Relaxed point defects in Cu2GeBeS4 (I-4)

Each is one defect in a periodic cell, named by the atoms that it adds and removes. Nearby atoms may have rearranged, and its site needn't be the most stable one. Unless it was free, the lattice is the bulk crystal's, which may come from another functional.

Cu in place of one Be atom (Be11Cu25Ge12S48, charge -1), relaxed in r2SCAN+rVV10:
96
Lattice="-7.7855 -7.7855 -5.0323 7.7855 -7.7855 -5.0323 5.1904 -5.1904 10.0646" pbc="T T T"
S 1.372 -14.333 -8.747
Cu -0.011 -12.981 -7.546
S 1.357 -16.841 -6.394
S -3.853 -11.593 -6.38
S 1.34 -11.59 -6.351
Cu 2.613 -12.972 -5.076
Ge 0.049 -15.594 -5.044
Ge -0.046 -10.375 -5.037
Ge 5.179 -10.385 -5.028
Cu 2.579 -7.791 -5.024
S 1.295 -14.28 -3.796
S -1.299 -11.678 -3.785
S 3.987 -16.951 -3.714
S 3.966 -11.745 -3.721
S -3.989 -9.021 -3.737
S 1.209 -9.043 -3.715
S 6.401 -9.033 -3.715
S -1.214 -6.57 -3.716
S 3.977 -6.56 -3.709
Cu 2.599 -15.598 -2.527
Cu -0.011 -12.99 -2.516
Be 5.172 -12.989 -2.51
Cu -2.62 -10.368 -2.519
Cu 2.618 -10.382 -2.513
Cu 7.773 -10.414 -2.544
Be -5.201 -7.806 -2.526
Be -0.001 -7.818 -2.512
Be 5.204 -7.783 -2.502
Cu -2.584 -5.204 -2.52
Cu 2.585 -5.215 -2.515
S 3.945 -19.382 -1.306
S 3.936 -14.192 -1.311
S 6.421 -11.767 -1.318
S -1.243 -9.026 -1.305
S 3.961 -8.997 -1.316
S -3.939 -6.598 -1.343
S 1.231 -6.594 -1.311
S 6.444 -6.585 -1.31
S -1.249 -3.826 -1.306
S 1.292 -11.69 -1.244
Cu 5.183 -15.565 0
Ge 7.789 -12.969 0.001
Ge 2.605 -12.929 0.01
Cu -5.177 -10.391 -0.009
Cu 5.199 -10.375 0.003
Ge -2.596 -7.802 -0.001
Ge 2.599 -7.796 0.009
Cu -0.009 -5.208 -0.004
Cu 5.171 -5.193 -0.038
Ge 2.589 -2.606 -0.01
Cu -0.001 -0.005 0
Cu 0 -10.373 0.051
S 3.807 -16.807 1.323
S 1.387 -14.322 1.309
S 6.579 -14.334 1.313
S -1.391 -11.644 1.317
S 3.843 -11.607 1.349
S 8.998 -11.61 1.322
S 6.574 -9.13 1.318
S -1.389 -6.435 1.321
S 3.82 -6.433 1.308
S 1.386 -3.978 1.302
S 1.387 -9.127 1.355
Be 2.589 -15.551 2.509
Be 7.774 -15.583 2.523
Cu -0.012 -12.994 2.508
Cu 5.223 -12.972 2.512
Cu 10.356 -12.96 2.541
Be -2.589 -10.404 2.513
Be 2.596 -10.395 2.53
Be 7.783 -10.362 2.519
Cu -0.017 -7.78 2.529
Cu 5.148 -7.807 2.519
Be 2.608 -5.199 2.518
S 9.006 -14.361 3.724
S 3.839 -14.324 3.676
S 1.34 -11.611 3.714
S 6.559 -11.589 3.722
S -1.366 -9.174 3.721
S 3.81 -9.184 3.737
S 9.024 -9.157 3.728
S 1.354 -6.407 3.718
S 3.843 -3.996 3.719
S 6.475 -6.503 3.793
Cu 2.595 -12.981 5.023
Ge -0.002 -10.387 5.034
Ge 5.184 -10.392 5.037
Ge 10.375 -10.376 5.043
Cu 2.582 -7.79 5.039
Ge 5.177 -5.247 5.044
Cu 7.783 -7.814 5.082
S 6.383 -9.051 6.378
S 1.212 -9.039 6.358
S 3.93 -6.553 6.395
Be 5.165 -7.796 7.557
S 6.415 -6.581 8.746
